Relaxed crystal structures

YSc2S4 (Cmcm), relaxed in r2SCAN+rVV10:
{"group": "Cmcm", "cell": {"a": 3.677, "b": 12.132, "c": 12.605}, "sites": [["Y", "4c", 0, 0.3779, 0.25], ["Sc", "8f", 0, 0.1286, 0.0651], ["S", "4c", 0, 0.0432, 0.25], ["S", "4b", 0, 0.5, 0], ["S", "8f", 0, 0.7728, 0.1182]]}

LaSc2S4 (Cmcm), relaxed in r2SCAN+rVV10:
{"group": "Cmcm", "cell": {"a": 3.802, "b": 12.208, "c": 12.691}, "sites": [["La", "4c", 0, 0.3825, 0.25], ["Sc", "8f", 0, 0.1295, 0.0622], ["S", "4c", 0, 0.0577, 0.25], ["S", "4b", 0, 0.5, 0], ["S", "8f", 0, 0.7684, 0.1146]]}
